Relaxed structures from a DFT study of an adlayer of acac on Ru(0001)

They can include metastable forms and reference structures, such as a clean host or a free molecule. Learned potentials proposed many of the starting structures, and made any amorphous part.

A slab (C40H56O16Ru100), relaxed in rev-vdW-DF2 with the first 50 atoms held:
212
Lattice="13.5531 0 0 -6.7765 11.7373 0 0 0 27.5" pbc="T T F"
Ru 0 1.565 6
Ru 2.711 1.565 6
Ru 5.421 1.565 6
Ru 8.132 1.565 6
Ru 10.842 1.565 6
Ru -1.355 3.912 6
Ru 1.355 3.912 6
Ru 4.066 3.912 6
Ru 6.777 3.912 6
Ru 9.487 3.912 6
Ru -2.711 6.26 6
Ru 0 6.26 6
Ru 2.711 6.26 6
Ru 5.421 6.26 6
Ru 8.132 6.26 6
Ru -4.066 8.607 6
Ru -1.355 8.607 6
Ru 1.355 8.607 6
Ru 4.066 8.607 6
Ru 6.776 8.607 6
Ru -5.421 10.955 6
Ru -2.711 10.955 6
Ru 0 10.955 6
Ru 2.711 10.955 6
Ru 5.421 10.955 6
Ru 1.355 0.782 8.138
Ru 4.066 0.782 8.138
Ru 6.777 0.782 8.138
Ru 9.487 0.782 8.138
Ru 12.198 0.782 8.138
Ru 0 3.13 8.138
Ru 2.711 3.13 8.138
Ru 5.421 3.13 8.138
Ru 8.132 3.13 8.138
Ru 10.843 3.13 8.138
Ru -1.355 5.477 8.138
Ru 1.355 5.477 8.138
Ru 4.066 5.477 8.138
Ru 6.777 5.477 8.138
Ru 9.487 5.477 8.138
Ru -2.711 7.825 8.138
Ru 0 7.825 8.138
Ru 2.711 7.825 8.138
Ru 5.421 7.825 8.138
Ru 8.132 7.825 8.138
Ru -4.066 10.172 8.138
Ru -1.355 10.172 8.138
Ru 1.355 10.172 8.138
Ru 4.066 10.172 8.138
Ru 6.777 10.172 8.138
Ru -1.341 3.922 10.242
Ru -2.718 10.953 10.244
Ru 10.847 1.548 10.271
Ru -0.006 1.569 10.3
Ru 2.697 1.579 10.284
Ru 5.409 1.584 10.266
Ru 8.13 1.566 10.257
Ru 1.378 3.914 10.269
Ru 4.074 3.906 10.299
Ru 6.765 3.913 10.287
Ru 9.482 3.907 10.272
Ru 8.136 6.24 10.276
Ru -2.72 6.253 10.282
Ru 0.003 6.275 10.263
Ru 2.717 6.271 10.273
Ru 5.433 6.274 10.274
Ru -4.065 8.595 10.261
Ru -1.356 8.589 10.28
Ru 1.354 8.599 10.27
Ru 4.079 8.61 10.313
Ru 6.77 8.622 10.298
Ru 2.73 10.942 10.276
Ru -5.446 10.964 10.284
Ru -0.016 10.954 10.252
Ru 5.42 10.95 10.316
Ru 4.03 0.785 12.305
Ru 6.736 0.776 12.275
Ru 9.472 0.794 12.327
Ru 8.123 3.116 12.337
Ru 10.903 3.134 12.288
Ru 0.027 3.181 12.303
Ru -1.328 5.478 12.283
Ru 1.346 5.491 12.294
Ru 6.768 5.452 12.306
Ru -2.75 7.784 12.339
Ru 2.717 7.814 12.341
Ru 8.143 7.812 12.319
Ru -4.093 10.157 12.278
Ru -1.387 10.155 12.319
Ru 1.326 10.162 12.288
Ru 1.351 0.823 12.361
Ru 12.184 0.811 12.371
Ru 5.443 3.127 12.418
Ru 2.739 3.161 12.386
Ru 9.525 5.372 12.379
Ru 4.035 5.489 12.353
Ru 0.002 7.789 12.362
Ru 5.495 7.819 12.407
Ru 4.102 10.177 12.417
Ru 6.776 10.195 12.408
H 8.219 6.671 13.781
H 10.324 2.576 13.862
H 0.735 9.539 13.889
O 0.084 4.794 14.01
H 4.658 5.523 14.044
H -1.186 9.492 14.064
C 7.987 0.009 14.242
O 6.81 0.613 14.271
O -4.053 10.253 14.274
C -2.924 10.941 14.268
C 3.836 0.652 14.407
C 9.153 0.852 14.442
O -2.962 7.646 14.401
O 2.865 7.832 14.415
O 1.483 1.012 14.523
O 12.173 1.012 14.45
O 8.153 3.006 14.451
O 2.804 3.378 14.524
H 6.715 5.043 14.507
O 9.855 5.069 14.482
C 3.549 5.596 14.485
C 8.24 7.598 14.544
O -0.079 7.8 14.527
O 6.881 10.337 14.471
O 5.472 2.875 14.583
C 11.053 3.054 14.633
O 5.886 7.633 14.572
O 4.043 10.193 14.56
C 1.274 10.314 14.577
H 2.279 9.954 14.734
C -1.739 10.216 14.764
H 9.982 0.347 14.923
H 4.743 1.035 14.875
C 2.608 1.06 15.073
C 8.688 2.082 15.1
C 3.284 6.869 15.116
C -4.013 7.697 15.125
C 11.734 1.927 15.213
C 10.518 4.249 15.197
C 3.127 4.425 15.18
C 6.986 7.636 15.223
H -1.047 10.909 15.235
C 0.199 4.873 15.309
H 0.475 2.745 15.431
H -2.111 9.444 15.444
H 0.627 10.119 15.436
C 5.908 3.42 15.647
C 6.498 4.793 15.565
C -0.02 7.366 15.713
C 6.708 10.366 15.718
C 4.245 10.223 15.82
H 5.789 5.528 15.961
C 0.243 3.603 16.07
H 7.443 4.86 16.118
C 0.16 6.023 16.079
H -4.745 10.506 16.187
C 5.496 10.208 16.402
C 2.802 1.296 16.536
H -0.734 3.501 16.533
H 3.64 1.988 16.646
C 8.665 2.083 16.596
C 10.612 4.674 16.642
C 3.488 7.195 16.572
C -3.696 7.865 16.593
H 3.954 8.18 16.602
C 11.892 1.563 16.678
C 3.054 4.418 16.691
H -2.165 5.447 16.74
C 6.888 7.572 16.735
H -2.631 7.658 16.729
H -0.588 9.274 16.694
H 2.362 9.551 16.727
C -5.71 10.682 16.655
H 2.54 11.292 16.715
C 3.094 10.353 16.832
H 0.973 0.002 16.913
H 11.291 0.67 16.874
H -0.62 1.269 16.856
H 7.913 1.336 16.897
H 0.936 3.656 16.909
H 9.652 5.13 16.917
C -0.117 8.312 16.909
H -3.886 8.896 16.921
H 3.154 0.368 17.011
O 5.743 0.521 16.983
H 1.907 1.665 17.047
H 9.623 1.755 17.003
C 5.818 2.923 16.976
H 8.387 3.054 17.011
H 5.848 7.645 17.047
H 2.754 3.454 17.078
H 4.04 4.63 17.115
H 2.354 5.174 17.057
H 4.143 6.493 17.086
H 7.31 6.63 17.108
H 2.535 7.241 17.119
H 0.216 5.84 17.155
H 9.284 7.199 17.244
H 7.446 8.375 17.215
H 10.822 3.87 17.349
H 0.889 8.516 17.308
H 11.614 2.332 17.401
H 5.548 10.239 17.491
C 5.709 1.633 17.566
H -5.802 10.139 17.606
H 6.024 3.707 17.713
H -0.674 7.829 17.726
H 3.498 10.316 17.853
C 5.605 1.604 19.091
H 4.691 1.054 19.366
H 6.453 1.032 19.5
H 5.578 2.598 19.557

A slab (Ru100), relaxed in rev-vdW-DF2 with the first 50 atoms held:
100
Lattice="13.5531 0 0 -6.7765 11.7373 0 0 0 27.5" pbc="T T F"
Ru 0 1.565 6
Ru 2.711 1.565 6
Ru 5.421 1.565 6
Ru 8.132 1.565 6
Ru 10.842 1.565 6
Ru -1.355 3.912 6
Ru 1.355 3.912 6
Ru 4.066 3.912 6
Ru 6.777 3.912 6
Ru 9.487 3.912 6
Ru -2.711 6.26 6
Ru 0 6.26 6
Ru 2.711 6.26 6
Ru 5.421 6.26 6
Ru 8.132 6.26 6
Ru -4.066 8.607 6
Ru -1.355 8.607 6
Ru 1.355 8.607 6
Ru 4.066 8.607 6
Ru 6.776 8.607 6
Ru -5.421 10.955 6
Ru -2.711 10.955 6
Ru 0 10.955 6
Ru 2.711 10.955 6
Ru 5.421 10.955 6
Ru 1.355 0.782 8.138
Ru 4.066 0.782 8.138
Ru 6.777 0.782 8.138
Ru 9.487 0.782 8.138
Ru 12.198 0.782 8.138
Ru 0 3.13 8.138
Ru 2.711 3.13 8.138
Ru 5.421 3.13 8.138
Ru 8.132 3.13 8.138
Ru 10.843 3.13 8.138
Ru -1.355 5.477 8.138
Ru 1.355 5.477 8.138
Ru 4.066 5.477 8.138
Ru 6.777 5.477 8.138
Ru 9.487 5.477 8.138
Ru -2.711 7.825 8.138
Ru 0 7.825 8.138
Ru 2.711 7.825 8.138
Ru 5.421 7.825 8.138
Ru 8.132 7.825 8.138
Ru -4.066 10.172 8.138
Ru -1.355 10.172 8.138
Ru 1.355 10.172 8.138
Ru 4.066 10.172 8.138
Ru 6.777 10.172 8.138
Ru -0.002 1.566 10.276
Ru 2.709 1.566 10.276
Ru 5.419 1.566 10.275
Ru 8.13 1.565 10.276
Ru 10.841 1.566 10.276
Ru -1.357 3.913 10.276
Ru 1.354 3.913 10.276
Ru 4.064 3.914 10.276
Ru 6.775 3.913 10.276
Ru 9.485 3.913 10.276
Ru -2.712 6.261 10.276
Ru -0.001 6.26 10.276
Ru 2.709 6.261 10.274
Ru 5.42 6.26 10.275
Ru 8.131 6.261 10.276
Ru -4.068 8.609 10.275
Ru -1.357 8.608 10.276
Ru 1.354 8.608 10.276
Ru 4.064 8.608 10.274
Ru 6.775 8.608 10.276
Ru -5.422 10.956 10.276
Ru -2.712 10.956 10.275
Ru -0.001 10.956 10.276
Ru 2.71 10.956 10.276
Ru 5.42 10.955 10.276
Ru 1.354 0.783 12.341
Ru 4.065 0.783 12.341
Ru 6.775 0.783 12.341
Ru 9.487 0.782 12.341
Ru 12.197 0.782 12.341
Ru -0.001 3.131 12.341
Ru 2.709 3.13 12.341
Ru 5.419 3.131 12.341
Ru 8.131 3.13 12.341
Ru 10.841 3.131 12.341
Ru -1.356 5.477 12.341
Ru 1.355 5.478 12.34
Ru 4.065 5.478 12.34
Ru 6.776 5.477 12.341
Ru 9.486 5.478 12.341
Ru -2.712 7.826 12.341
Ru -0.001 7.825 12.34
Ru 2.708 7.825 12.34
Ru 5.421 7.825 12.339
Ru 8.129 7.826 12.341
Ru -4.067 10.172 12.341
Ru -1.356 10.173 12.341
Ru 1.355 10.173 12.341
Ru 4.065 10.172 12.341
Ru 6.776 10.174 12.34
